Relaxed point defects in Pb2Ti3O8 (C2/m)

Each is one defect in a periodic cell, named by the atoms that it adds and removes. Nearby atoms may have rearranged, and its site needn't be the most stable one. Unless it was free, the lattice is the bulk crystal's, which may come from another functional.

One O vacancy (O39Pb10Ti15, charge +2), loosely relaxed in r2SCAN+rVV10:
64
Lattice="-7.8604 -2.9997 4.7953 2.5996 -2.9997 9.6759 -6.1068 8.9991 -0.0285" pbc="T T T"
O -1.352 1.387 0.376
O -5.8 3.073 1.896
Ti -0.974 1.562 2.111
O -5.745 6.025 2.245
Ti -6.954 7.481 2.371
Ti -7.043 4.609 2.454
O -2.125 3.01 2.644
O -8.257 6.098 2.574
O -2.027 0.173 2.959
Pb -10.22 5.91 3.927
Pb -3.982 3.017 4.037
O -6.624 1.663 4.238
O -6.53 -1.638 4.284
O -0.457 -1.256 4.332
O -6.683 4.391 4.275
Ti -7.976 2.942 4.786
Ti -1.977 -0.208 4.885
O -3.247 -1.385 5.338
O -2.856 1.427 5.289
O -9.263 4.303 5.348
O -2.947 4.618 5.328
O -9.177 1.581 5.352
Pb -5.644 0.033 5.623
Pb -5.653 6.007 5.59
Pb -11.666 2.927 5.661
O -7.499 -2.924 6.701
O -1.416 -0.08 6.722
O -7.491 2.976 6.692
O -7.523 6.008 6.982
O -7.484 -0.095 7.112
Ti -2.552 1.581 7.231
Ti -8.74 4.529 7.176
Ti -8.684 1.428 7.3
O -3.821 2.989 7.343
Ti -2.684 -1.573 7.364
O -3.913 -3.037 7.48
O -3.894 0.015 7.715
O -9.94 2.961 7.742
O -3.822 5.967 7.703
Pb 0.321 0.069 8.762
Pb -5.763 3.062 8.776
Pb -5.718 -3.036 8.881
O -2.247 1.378 9.139
O -8.168 1.652 9.137
O -8.231 4.362 9.084
O -2.244 -1.353 9.158
Ti -3.594 0.091 9.642
Ti -9.499 3.024 9.646
O -10.843 4.365 10.135
O -4.821 -1.347 10.157
O -5.013 1.321 10.163
O -4.779 4.668 10.18
Pb -7.112 -0.046 10.449
Pb -1.253 -3.001 10.458
O -9.185 3.008 11.556
O -3.109 -2.978 11.899
O -9.135 -0.013 11.895
Ti -4.322 -1.551 12.048
Ti -10.417 1.419 11.955
Ti -4.405 -4.436 12.061
O -5.636 -3 12.189
O -5.764 0.031 12.506
O -9.997 1.603 13.949
Ti -11.243 2.904 14.39

One Ti vacancy (O40Pb10Ti14, charge -4), loosely relaxed in r2SCAN+rVV10:
64
Lattice="-7.8604 -2.9997 4.7953 2.5996 -2.9997 9.6759 -6.1068 8.9991 -0.0285" pbc="T T T"
O -5.735 2.935 1.901
O -5.693 5.921 2.173
Ti -6.959 4.551 2.378
Ti -6.963 7.503 2.375
O -2.306 3.196 2.513
O -8.242 5.91 2.611
O -2.181 -0.281 3.013
Pb -3.941 2.949 3.978
Pb -10.017 6.125 4.03
O -6.492 4.324 4.25
O -6.774 -1.593 4.297
O -0.253 -1.38 4.276
O -6.582 1.614 4.287
Ti -1.558 0.083 4.77
Ti -7.843 3.031 4.839
O -2.9 1.364 5.316
O -9.093 1.695 5.342
O -9.129 4.442 5.278
O -3.11 4.664 5.293
O -2.828 -1.406 5.382
Pb -11.756 3.09 5.543
Pb -5.677 -0.027 5.595
Pb -5.557 5.943 5.62
O -7.426 -3.27 6.581
O -7.438 3.163 6.715
O -1.336 0.023 6.828
O -7.235 0.271 7.094
O -7.39 6.018 7.136
Ti -2.544 -1.564 7.23
Ti -8.738 1.261 7.215
Ti -2.584 1.526 7.23
Ti -2.656 4.457 7.241
Ti -8.714 4.564 7.247
O -3.91 2.965 7.339
O -3.833 -2.94 7.372
O -3.849 -0.002 7.72
O -10.011 3.156 7.686
O -3.924 5.941 7.656
Pb -5.938 -2.932 8.729
Pb -5.775 2.901 8.784
Pb 0.286 0.084 8.906
O -2.229 1.402 9.145
O -8.423 1.672 9.115
O -8.3 4.389 9.139
O -2.138 -1.327 9.185
O -8 -1.758 9.431
Ti -3.493 -0.058 9.65
Ti -9.669 3.046 9.573
Ti 2.397 -2.933 9.7
O 0.965 -1.808 9.85
O -11.032 4.387 10.131
O -4.837 -1.359 10.154
O -4.776 1.344 10.164
O -4.965 4.567 10.162
Pb -7.339 0.092 10.45
Pb -1.079 -2.968 10.551
O -9.301 3.037 11.536
O -3.195 -3.035 11.929
O -9.217 0.01 11.871
Ti -4.462 -4.452 12.042
Ti -4.425 -1.572 12.07
O -5.726 -2.983 12.205
O -5.641 -0.025 12.56
O -10.167 1.622 13.864

One Ti vacancy (O40Pb10Ti14, charge -3, atomic moments summing to 0.9 μB), loosely relaxed in r2SCAN+rVV10:
64
Lattice="-7.8604 -2.9997 4.7953 2.5996 -2.9997 9.6759 -6.1068 8.9991 -0.0285" pbc="T T T"
O -5.721 2.924 1.949
O -5.657 5.936 2.222
O -2.456 3.24 2.438
Ti -6.9 4.568 2.4
Ti -6.939 7.509 2.38
O -8.211 5.914 2.607
O -2.139 -0.27 3.059
Pb -3.952 2.875 4.011
Pb -9.955 6.198 4.037
O -6.864 -1.548 4.294
O -0.177 -1.348 4.26
O -6.678 1.578 4.296
O -6.51 4.285 4.264
Ti -1.461 0.067 4.798
Ti -7.911 3.03 4.796
O -9.285 1.722 5.237
O -9.141 4.472 5.262
O -3.182 4.649 5.294
O -2.71 -1.401 5.431
O -2.784 1.353 5.392
Pb -5.755 -0.031 5.599
Pb -11.692 3.151 5.563
Pb -5.521 5.931 5.619
O -7.441 -3.239 6.555
O -7.542 3.065 6.683
O -1.186 -0.008 6.904
O -7.404 0.205 6.989
Ti -8.844 1.262 7.167
Ti -2.627 4.48 7.238
O -7.357 5.956 7.175
Ti -2.48 -1.593 7.276
Ti -2.529 1.539 7.265
Ti -8.7 4.554 7.254
O -3.792 -2.921 7.391
O -3.855 2.923 7.411
O -3.952 5.948 7.641
O -10.075 3.183 7.666
O -3.743 0.012 7.759
Pb -5.918 -2.91 8.701
Pb -5.734 2.896 8.799
Pb 0.201 0.043 8.879
O -8.544 1.615 9.054
O -8.335 4.341 9.138
O -2.021 -1.323 9.219
O -1.982 1.335 9.178
O -7.932 -1.734 9.465
Ti -9.74 3.028 9.537
Ti 2.379 -2.938 9.678
Ti -3.433 -0.057 9.696
O 0.859 -1.816 9.804
O -4.768 -1.345 10.133
O -4.624 1.394 10.138
O -11.086 4.384 10.118
O -4.982 4.579 10.162
Pb -7.349 0.159 10.425
Pb -1.111 -3.031 10.583
O -9.345 3.044 11.514
O -3.249 -3.035 11.931
O -9.173 0.062 11.874
Ti -4.512 -4.434 12.025
Ti -4.473 -1.566 12.072
O -5.803 -2.961 12.172
O -5.653 -0.009 12.515
O -10.201 1.673 13.856

One Pb vacancy (O40Pb9Ti15, charge -2), loosely relaxed in r2SCAN+rVV10:
64
Lattice="-7.8604 -2.9997 4.7953 2.5996 -2.9997 9.6759 -6.1068 8.9991 -0.0285" pbc="T T T"
O -1.288 1.38 0.478
O -5.694 3.043 1.887
O -5.739 6.023 2.2
Ti -7.008 4.555 2.385
Ti -6.99 7.474 2.368
O -2.146 3.015 2.527
O -8.269 5.991 2.516
O -2.188 0.012 2.855
Pb -4.026 3.03 3.995
Pb -10.122 5.947 3.987
O -6.497 -1.69 4.296
O -0.601 -1.379 4.287
O -6.44 1.686 4.291
O -6.522 4.41 4.281
Ti -1.854 0.013 4.799
Ti -7.754 2.975 4.842
O -3.17 -1.342 5.337
O -3.169 1.354 5.336
O -9.082 1.628 5.305
O -9.113 4.339 5.32
O -3.045 4.655 5.34
Pb -5.57 6.141 5.535
Pb -5.566 -0.026 5.633
Pb -11.748 2.986 5.591
O -7.533 -2.999 6.723
O -1.412 0.024 6.7
O -7.425 2.97 6.733
O -7.458 6.026 7.002
O -7.468 -0.025 7.07
Ti -2.683 -1.584 7.235
Ti -8.719 -1.455 7.207
Ti -8.726 1.438 7.239
Ti -2.608 4.435 7.209
Ti -8.757 4.586 7.192
Ti -2.635 1.544 7.253
O -3.85 -3.018 7.382
O -3.888 3.011 7.398
O -3.897 0.025 7.725
O -9.95 2.976 7.698
O -3.86 6.003 7.71
Pb -5.78 3.001 8.834
Pb 0.365 0.035 8.884
O -8.448 -1.613 9.088
O -2.207 -1.348 9.104
O -2.22 1.384 9.116
O -8.283 1.607 9.111
O -8.258 4.345 9.093
Ti -9.623 3.061 9.629
Ti -3.565 -0.053 9.657
O -4.832 4.652 10.14
O -4.774 -1.364 10.223
O -4.828 1.353 10.167
O -10.846 4.366 10.185
Pb -1.237 -2.981 10.427
Pb -7.329 -0.105 10.353
O -9.194 2.968 11.557
O -9.217 -0.013 11.82
O -3.081 -2.999 11.9
Ti -4.361 -4.443 12.032
Ti -4.367 -1.554 12.033
O -5.592 -2.996 12.339
O -5.594 0.001 12.567
O -10.071 1.603 13.926
Ti -5.246 -5.985 14.452

One interstitial O atom (O41Pb10Ti15, charge -2), loosely relaxed in r2SCAN+rVV10:
66
Lattice="-7.8604 -2.9997 4.7953 2.5996 -2.9997 9.6759 -6.1068 8.9991 -0.0285" pbc="T T T"
O -1.476 1.387 0.483
O -5.108 4.167 1.811
Ti -0.976 1.637 2.325
Ti -6.817 4.75 2.373
O -5.712 6.418 2.356
Ti -7.109 7.592 2.44
O -2.188 3.116 2.475
O -8.271 6.06 2.572
O -2.252 0.159 2.889
Pb -4.162 3.011 3.867
Pb -10.123 6 4.003
O -6.735 -1.678 4.32
O -0.61 -1.234 4.341
O -6.468 1.596 4.297
O -6.42 4.415 4.294
Ti -7.799 3.052 4.705
Ti -1.845 0.148 4.834
O -9.096 1.705 5.23
O -9.056 4.398 5.236
O -3.12 -1.343 5.34
O -3.169 4.684 5.31
O -3.227 1.341 5.39
Pb -5.604 6.152 5.545
Pb -5.629 -0.089 5.589
Pb -11.759 3.017 5.679
O -7.611 -2.884 6.699
O -1.402 0.068 6.694
O -7.456 3.037 6.711
O -7.513 0.033 6.993
O -7.462 6.018 6.98
Ti -8.75 1.493 7.133
Ti -2.673 -1.516 7.215
Ti -2.705 4.405 7.195
Ti -8.635 4.566 7.22
Ti -2.761 1.514 7.265
O -3.882 -2.986 7.436
O -3.989 2.972 7.459
O -9.993 2.996 7.642
O -3.998 5.963 7.692
O -3.826 -0.019 7.816
Pb 0.321 0.065 8.756
Pb -5.681 -2.864 8.891
O -1.966 -1.29 9.004
O -2.026 1.373 9.028
Pb -5.784 2.908 8.953
O -8.448 -1.498 9.087
O -8.359 1.613 9.077
O -8.333 4.332 9.054
Ti -9.689 2.96 9.578
Ti -3.617 5.949 9.63
Ti -3.114 0.003 9.942
O -10.905 4.39 10.064
O -4.609 -1.324 10.198
O -4.626 1.351 10.227
O -4.954 4.661 10.182
Pb -7.44 0.021 10.423
Pb -1.274 -2.974 10.526
O -2.514 -1.115 11.472
O -9.318 2.904 11.518
O -9.314 0.018 11.754
Ti -4.467 -4.548 12.06
O -3.078 -3.366 12.091
O -5.625 -3.041 12.105
Ti -4.195 -1.726 12.063
O -5.301 0.022 12.47
O -10.228 1.603 13.904

One interstitial O atom (O41Pb10Ti15, charge -1, atomic moments summing to 0.9 μB), loosely relaxed in r2SCAN+rVV10:
66
Lattice="-7.8604 -2.9997 4.7953 2.5996 -2.9997 9.6759 -6.1068 8.9991 -0.0285" pbc="T T T"
O -1.553 1.389 0.472
O -4.964 1.892 1.791
O -5.167 4.062 1.839
Ti -1.005 1.643 2.339
Ti -6.921 4.691 2.347
O -5.781 6.363 2.262
Ti -7.142 7.57 2.406
O -2.199 3.144 2.486
O -8.316 6.018 2.543
O -2.331 0.138 2.859
Pb -4.138 3.043 3.928
Pb -10.129 5.969 4.01
O -6.773 -1.666 4.338
O -0.656 -1.25 4.288
O -6.414 1.626 4.311
O -6.445 4.428 4.294
Ti -1.919 0.116 4.796
Ti -7.757 3.055 4.759
O -9.074 1.698 5.248
O -3.151 -1.354 5.338
O -9.057 4.385 5.274
O -3.135 4.722 5.319
O -3.274 1.326 5.392
Pb -5.607 6.164 5.515
Pb -5.629 -0.092 5.617
Pb -11.794 3.015 5.673
O -7.674 -2.902 6.68
O -1.411 0.068 6.653
O -7.417 3.034 6.725
O -7.539 0.012 7
O -7.442 6.026 6.957
Ti -8.763 1.497 7.14
Ti -2.64 -1.504 7.211
Ti -2.754 1.519 7.245
Ti -2.729 4.416 7.205
Ti -8.609 4.573 7.221
O -3.982 2.977 7.427
O -3.839 -2.991 7.468
O -9.95 3.037 7.674
O -4.003 5.985 7.668
O -3.799 -0.026 7.834
Pb 0.334 0.094 8.743
Pb -5.612 -2.852 8.915
Pb -5.817 2.889 8.91
O -1.904 -1.285 8.982
O -2.012 1.385 9.029
O -8.525 -1.509 9.059
O -8.331 1.615 9.1
O -8.228 4.349 9.092
Ti -9.636 2.98 9.61
Ti -3.683 5.972 9.602
Ti -3.082 0.003 9.909
O -10.837 4.426 10.079
O -4.505 -1.349 10.223
O -4.641 1.312 10.205
O -5.088 4.714 10.156
Pb -7.473 -0.03 10.41
Pb -1.226 -2.919 10.513
O -9.295 2.925 11.557
O -9.326 0.028 11.754
Ti -4.414 -4.541 12.073
O -3.028 -3.342 12.126
O -5.561 -3 12.124
Ti -4.171 -1.719 12.092
O -5.306 -0.01 12.489
O -10.288 1.594 13.931

One interstitial Ti atom (O40Pb10Ti16, charge +4), loosely relaxed in r2SCAN+rVV10:
66
Lattice="-7.8604 -2.9997 4.7953 2.5996 -2.9997 9.6759 -6.1068 8.9991 -0.0285" pbc="T T T"
O -1.339 1.3 0.487
O -5.749 2.993 1.896
O -5.706 6.011 1.927
O -2.148 2.982 2.492
Ti -7.014 4.508 2.456
Ti -6.983 7.478 2.461
O -8.194 6.002 2.628
O -2.132 -0.046 2.886
Pb -4.072 2.978 3.91
Pb -10.084 6.024 3.964
O -6.524 -1.698 4.259
O -0.402 -1.351 4.291
O -6.501 1.643 4.277
O -6.449 4.382 4.262
Ti -1.76 0.005 4.835
Ti -7.708 2.994 4.843
O -3.119 1.349 5.35
O -9.098 1.66 5.292
O -9.09 4.384 5.328
O -3.162 4.62 5.347
O -3.018 -1.377 5.352
Pb -5.552 -0.045 5.618
Pb -11.051 3.018 5.604
Pb -5.54 6.031 5.695
O -7.509 -2.991 6.712
O -7.446 3.009 6.744
O -1.383 0.041 6.754
O -7.469 -0.035 7.033
O -7.455 6.028 7.121
Ti -8.732 -1.484 7.2
Ti -2.638 -1.51 7.242
Ti -8.735 1.341 7.195
Ti -2.66 1.544 7.165
Ti -8.71 4.659 7.222
O -3.884 -2.977 7.414
O -3.872 -0.014 7.727
O -10.007 2.984 7.666
O -3.904 2.992 7.686
O -3.869 6.004 7.716
Pb -5.805 -2.959 8.813
Pb 0.342 -0.018 8.846
Pb -6.359 2.973 8.805
O -8.365 -1.625 9.088
O -8.372 1.611 9.085
O -8.356 4.334 9.117
O -2.172 -1.296 9.157
O -2.297 1.518 9.173
Ti -9.739 3.005 9.575
Ti -3.51 -0.064 9.665
Ti -3.472 3.008 9.681
O -4.713 1.523 10.126
O -10.959 4.359 10.127
O -4.715 4.471 10.104
O -4.845 -1.306 10.178
Pb -7.4 -0.034 10.448
Pb -1.248 -2.978 10.468
O -9.269 2.951 11.51
O -9.291 -0.004 11.777
O -3.129 -2.994 11.862
Ti -10.481 1.488 11.945
Ti -4.386 -4.436 12.046
Ti -4.379 -1.568 12.063
O -5.637 -3.008 12.252
O -5.603 0.05 12.579
O -10.155 1.483 13.962
Ti -5.264 -5.931 14.448

One interstitial Ti atom (O40Pb10Ti16, charge +3, atomic moments summing to 0.9 μB), loosely relaxed in r2SCAN+rVV10:
66
Lattice="-7.8604 -2.9997 4.7953 2.5996 -2.9997 9.6759 -6.1068 8.9991 -0.0285" pbc="T T T"
O -1.344 1.317 0.493
O -5.735 2.978 1.903
O -5.724 6.004 1.969
Ti -6.974 7.461 2.446
O -2.151 2.988 2.505
Ti -7.003 4.529 2.452
O -8.221 6.002 2.609
O -2.131 -0.016 2.891
Pb -4.068 2.972 3.928
Pb -10.094 6.018 3.964
O -6.528 -1.68 4.258
O -0.402 -1.349 4.292
O -6.508 1.638 4.286
O -6.461 4.377 4.274
Ti -1.754 0 4.824
Ti -7.73 2.995 4.827
O -3.019 -1.381 5.346
O -9.123 1.668 5.3
O -9.108 4.377 5.326
O -3.148 4.624 5.342
O -3.104 1.347 5.352
Pb -5.555 -0.041 5.623
Pb -11.121 3.018 5.614
Pb -5.543 6.031 5.686
O -7.498 -2.967 6.711
O -7.455 3.006 6.742
O -1.378 0.012 6.75
O -7.47 -0.021 7.031
O -7.454 6.015 7.109
Ti -8.735 -1.486 7.206
Ti -2.633 -1.514 7.237
Ti -8.739 1.348 7.194
Ti -2.641 1.543 7.174
Ti -8.718 4.652 7.215
O -3.89 -2.986 7.41
O -3.888 2.995 7.644
O -3.87 -0.034 7.728
O -10.009 2.991 7.668
O -3.875 6.019 7.711
Pb -5.804 -2.955 8.811
Pb 0.34 -0.014 8.844
Pb -6.334 2.98 8.799
O -8.352 -1.618 9.094
O -8.362 1.62 9.086
O -8.344 4.331 9.11
O -2.162 -1.318 9.151
O -2.273 1.476 9.169
Ti -9.733 3.006 9.583
Ti -3.492 -0.073 9.672
Ti -3.499 3.001 9.651
O -4.722 1.479 10.138
O -10.959 4.363 10.121
O -4.737 4.52 10.12
O -4.837 -1.32 10.18
Pb -7.378 -0.023 10.446
Pb -1.245 -2.985 10.477
O -9.263 2.97 11.508
O -9.255 -0.002 11.798
O -3.127 -2.996 11.868
Ti -4.384 -4.439 12.046
Ti -10.472 1.473 11.957
Ti -4.381 -1.561 12.066
O -5.638 -3.003 12.247
O -5.607 0.031 12.58
O -10.149 1.52 13.95
Ti -5.273 -5.927 14.445

One interstitial Pb atom (O40Pb11Ti15, charge +4), loosely relaxed in r2SCAN+rVV10:
66
Lattice="-7.8604 -2.9997 4.7953 2.5996 -2.9997 9.6759 -6.1068 8.9991 -0.0285" pbc="T T T"
O -1.288 1.352 0.53
O -5.669 2.962 1.947
O -5.625 6.003 2.178
Ti -6.965 4.489 2.531
Ti -6.89 7.471 2.525
O -2.085 2.98 2.58
O -8.13 5.998 2.644
O -2.057 -0.028 2.932
O -8.151 3.019 2.95
Pb -4.013 2.983 3.959
Pb -10.038 6.035 3.979
O -6.462 -1.64 4.286
O -6.462 1.617 4.332
O -6.422 4.353 4.337
O -0.333 -1.341 4.35
Ti -7.821 -2.843 4.78
Ti -1.678 0.005 4.846
Ti -7.668 2.967 4.878
O -3.024 1.344 5.349
O -9.089 1.665 5.348
O -3.04 4.648 5.332
O -2.949 -1.372 5.368
O -9.056 4.373 5.353
Pb -5.479 -0.035 5.67
Pb -10.983 3.042 5.67
Pb -5.444 6.021 5.707
O -7.439 -2.966 6.739
O -1.296 0.032 6.765
O -7.389 3.002 6.775
O -7.407 -0.019 7.06
Ti -2.57 1.526 7.148
O -7.366 6.023 7.093
Ti -2.555 -1.51 7.235
Ti -8.691 1.331 7.24
Ti -8.62 4.672 7.231
Ti -8.646 -1.487 7.254
O -3.797 -2.979 7.437
O -3.837 2.993 7.498
O -9.927 2.999 7.695
O -3.798 6.041 7.721
O -3.776 -0.036 7.752
Pb -5.727 -2.964 8.818
Pb 0.378 0.002 8.844
Pb -6.328 2.955 8.802
O -8.264 -1.624 9.125
O -8.263 1.629 9.118
O -8.227 4.336 9.123
O -2.065 -1.351 9.168
O -2.134 1.378 9.17
Ti -9.65 3.036 9.592
Ti -3.4 -0.161 9.706
Pb -3.427 2.999 9.678
O -10.858 4.384 10.133
O -4.754 -1.361 10.208
O -4.707 1.367 10.207
O -4.726 4.618 10.175
Pb -1.126 -2.996 10.533
Pb -7.285 -0.039 10.49
O -9.174 2.979 11.521
O -9.194 0.001 11.822
O -3.044 -2.991 11.911
Ti -10.361 1.503 11.933
Ti -4.315 -4.419 12.061
Ti -4.297 -1.583 12.111
O -5.567 -3.008 12.259
O -10.016 1.632 13.933

One interstitial Pb atom (O40Pb11Ti15, charge +2), relaxed in r2SCAN+rVV10:
66
Lattice="-7.8604 -2.9997 4.7953 2.5996 -2.9997 9.6759 -6.1068 8.9991 -0.0285" pbc="T T T"
O -1.165 1.356 0.487
O -5.712 2.995 1.88
O -5.675 6.026 2.246
Ti -6.951 7.436 2.344
Ti -6.88 4.57 2.385
O -2.033 2.955 2.458
O -8.193 6.02 2.466
O -2.078 0.084 2.878
Pb -3.838 1.787 3.011
Pb -10.081 6.065 3.91
O -6.494 -1.624 4.175
O -6.648 1.591 4.189
O -0.423 -1.316 4.27
O -6.638 4.391 4.262
Ti -8.045 2.979 4.67
Ti -1.663 0.073 4.851
O -9.237 1.626 5.232
O -9.266 4.336 5.227
O -2.99 -1.308 5.297
O -2.967 1.444 5.346
O -3.064 4.539 5.376
Pb -5.627 -0.071 5.527
Pb -11.624 2.984 5.585
Pb -4.845 3.107 5.567
Pb -5.665 6.157 5.593
O -7.502 3.009 6.607
O -7.387 -2.993 6.692
O -1.288 0.002 6.735
O -7.368 0.034 7.004
O -7.494 5.977 7.018
Ti -8.731 4.538 7.128
Ti -2.706 -1.566 7.168
Ti -8.534 -1.47 7.159
Ti -8.711 1.436 7.154
O -3.916 -2.997 7.286
Ti -2.447 1.526 7.296
O -10.025 2.944 7.6
O -3.751 2.987 7.602
O -3.822 0.016 7.679
O -3.81 5.959 7.696
Pb -5.762 -3.012 8.778
Pb 0.336 -0.1 8.843
O -8.358 1.622 9.007
Pb -5.704 2.973 8.962
O -8.435 4.311 8.992
O -8.188 -1.635 9.071
O -2.236 -1.431 9.09
O -2.073 1.264 9.127
Ti -9.77 2.869 9.501
Ti -3.487 -0.031 9.614
O -4.848 -1.319 10.104
O -4.701 1.388 10.141
O -10.977 4.274 10.076
O -4.699 4.629 10.133
Pb -1.305 -3.159 10.177
Pb -7.283 0.056 10.359
O -9.198 2.983 11.453
O -3.14 -2.994 11.727
O -9.092 -0.01 11.893
Ti -4.353 -4.47 11.957
Ti -4.503 -1.588 11.989
O -5.673 -3.054 12.131
Ti -10.279 1.477 12.089
O -5.666 -0.003 12.447
O -9.892 1.705 13.915
Ti -11.308 3.012 14.381

One interstitial Pb atom (O40Pb11Ti15, charge +3, atomic moments summing to 0.9 μB), loosely relaxed in r2SCAN+rVV10:
66
Lattice="-7.8604 -2.9997 4.7953 2.5996 -2.9997 9.6759 -6.1068 8.9991 -0.0285" pbc="T T T"
O -1.272 1.394 0.543
O -5.657 2.952 1.948
O -5.674 5.992 2.288
Ti -6.991 4.502 2.512
Ti -6.925 7.463 2.514
O -2.081 2.985 2.625
O -8.18 5.995 2.629
O -2.064 0.003 2.941
Pb -4.001 2.989 4.002
Pb -10.079 6.04 3.991
O -6.49 -1.598 4.292
O -6.476 1.604 4.338
O -0.354 -1.342 4.361
O -6.467 4.333 4.359
Ti -7.832 -2.844 4.783
Ti -1.676 0.005 4.849
Ti -7.687 2.952 4.858
O -3.001 1.347 5.341
O -9.1 4.35 5.345
O -2.995 4.665 5.314
O -2.971 -1.363 5.364
O -9.127 1.651 5.365
Pb -5.477 -0.022 5.673
Pb -11.004 3.026 5.691
Pb -5.457 6.012 5.665
O -7.432 -2.96 6.742
O -1.286 0.002 6.756
O -7.398 2.993 6.767
O -7.371 6.013 7.047
O -7.4 -0.008 7.07
Ti -2.561 -1.509 7.228
Ti -2.536 1.538 7.161
Ti -8.624 4.664 7.216
Ti -8.641 -1.49 7.262
Ti -8.688 1.334 7.254
O -3.804 -2.991 7.424
O -3.786 3.007 7.393
O -3.782 -0.042 7.748
O -9.918 3.005 7.701
O -3.808 6.05 7.719
Pb -5.73 -2.975 8.814
Pb 0.374 -0.004 8.83
Pb -6.308 2.971 8.78
O -8.237 -1.634 9.128
O -2.081 1.294 9.117
O -8.22 1.649 9.124
O -8.191 4.346 9.104
O -2.08 -1.393 9.156
Ti -9.635 3.046 9.61
Ti -3.387 -0.157 9.705
Pb -3.424 3 9.68
O -10.844 4.396 10.125
O -4.726 -1.402 10.2
O -4.778 4.703 10.228
O -4.761 1.281 10.257
Pb -1.126 -2.993 10.546
Pb -7.242 -0.04 10.479
O -9.155 3.018 11.515
O -9.143 0.006 11.84
O -3.042 -2.995 11.93
Ti -10.332 1.498 11.956
Ti -4.318 -4.419 12.069
Ti -4.298 -1.58 12.1
O -5.573 -3.002 12.238
O -5.569 -0.017 12.628
O -9.961 1.721 13.884

One interstitial Pb atom (O40Pb11Ti15, charge +1, atomic moments summing to 0.6 μB), loosely relaxed in r2SCAN+rVV10:
66
Lattice="-7.8604 -2.9997 4.7953 2.5996 -2.9997 9.6759 -6.1068 8.9991 -0.0285" pbc="T T T"
O -1.144 1.331 0.514
O -5.767 2.995 1.864
O -5.658 5.996 2.275
Ti -6.898 4.584 2.37
Ti -6.917 7.445 2.382
O -1.999 2.954 2.495
O -8.183 6.044 2.479
O -2 0.046 2.899
Pb -3.924 1.887 2.868
Pb -10.088 6.094 3.907
O -6.492 -1.599 4.178
O -6.729 1.579 4.172
O -0.36 -1.333 4.304
O -6.667 4.371 4.252
Ti -8.086 2.992 4.649
Ti -13.859 5.999 4.737
Ti -1.631 0.079 4.867
O -9.277 1.623 5.227
O -9.32 4.338 5.203
O -2.965 -1.295 5.29
O -2.86 1.437 5.4
O -3.023 4.52 5.404
Pb -5.63 -0.023 5.499
Pb -4.807 3.08 5.473
Pb -11.624 2.978 5.581
Pb -5.665 6.103 5.632
O -7.574 3.028 6.598
O -7.336 -2.987 6.712
O -1.253 -0.041 6.765
O -7.354 0.046 6.991
O -7.518 5.96 7.02
Ti -8.707 1.453 7.147
Ti -8.778 4.539 7.133
O -3.951 -2.976 7.23
Ti -2.707 -1.575 7.163
Ti -8.529 -1.469 7.183
Ti -2.391 1.522 7.301
O -10.071 2.916 7.6
O -3.658 2.977 7.623
O -3.814 0.024 7.668
O -3.798 5.936 7.728
Pb -5.78 -3.03 8.78
Pb 0.318 -0.136 8.878
Pb -5.65 3.039 8.88
O -8.334 1.675 8.995
O -8.554 4.369 8.986
O -8.125 -1.642 9.084
O -2.29 -1.469 9.102
O -2.054 1.218 9.155
Ti -9.775 2.881 9.501
Ti -3.514 -0.032 9.584
O -4.91 -1.294 10.096
O -4.719 1.417 10.11
O -11.049 4.229 10.098
Pb -1.274 -3.168 10.22
O -4.61 4.601 10.152
Pb -7.252 0.098 10.342
O -9.199 3.007 11.452
O -3.214 -2.998 11.695
O -9.021 -0.013 11.936
Ti -4.388 -4.489 11.955
Ti -4.563 -1.61 11.975
O -5.732 -3.072 12.129
Ti -10.249 1.451 12.095
O -5.708 0.014 12.43
O -9.827 1.734 13.92

O in place of one Ti atom (O41Pb10Ti14, charge +2), relaxed in r2SCAN+rVV10:
65
Lattice="-7.8604 -2.9997 4.7953 2.5996 -2.9997 9.6759 -6.1068 8.9991 -0.0285" pbc="T T T"
O -6.613 8.556 0.365
O -2.276 1.536 0.76
O -0.122 -0.078 1.75
O -5.744 3.11 1.934
O -6.057 6.054 2.087
Ti -1.221 1.655 2.35
Ti -7.104 4.461 2.327
Ti -7.311 7.339 2.522
O -8.584 5.914 2.614
O -2.257 3.233 2.81
O -2.553 -0.107 2.88
Pb -10.252 5.965 4.032
O -5.795 -1.641 4.146
O -0.775 1.296 4.145
Pb -4.063 3.208 4.22
O -6.717 4.45 4.247
O -0.744 -1.401 4.287
O -6.533 1.702 4.31
Ti -2.089 0.039 4.747
Ti -7.889 2.975 4.717
O -9.308 1.74 5.323
O -9.241 4.456 5.325
O -3.286 -1.458 5.354
O -3.297 1.349 5.389
Pb -5.711 6.062 5.526
Pb -5.561 -0.002 5.708
Pb -11.705 2.961 5.722
O -1.492 -0.062 6.631
O -7.487 3.042 6.64
O -7.77 -0.107 6.779
O -7.444 6.044 6.959
Ti -8.789 1.494 7.192
Ti -8.686 4.57 7.155
Ti -2.632 -1.547 7.259
Ti -2.527 1.59 7.266
O -3.84 -3.037 7.535
O -3.672 3.091 7.545
O -3.866 -0.053 7.784
O -9.821 3.114 7.827
Pb -5.83 2.947 8.649
Pb 0.302 0.09 8.74
Pb -5.549 -3.154 8.996
O -8.005 1.659 8.998
O -2.131 -1.394 9.126
O -2.109 1.319 9.139
O -7.905 4.415 9.145
Ti -3.519 0.013 9.651
Ti -9.293 2.981 9.755
O -4.883 1.286 10.117
O -4.681 -1.451 10.201
O -10.517 1.638 10.205
O -10.477 4.419 10.214
O -5.253 4.8 10.189
Pb -7.316 -0.195 10.251
Pb -1.206 -2.927 10.412
O -8.821 2.987 11.601
O -9.091 -0.205 11.684
O -2.805 -2.823 11.818
Ti -4.196 -1.607 12.087
Ti -10.288 1.481 12.129
Ti -4.191 -4.563 12.194
O -5.34 -3.091 12.41
O -11.382 2.98 12.399
O -5.671 -0.067 12.504
O -9.221 1.508 13.743
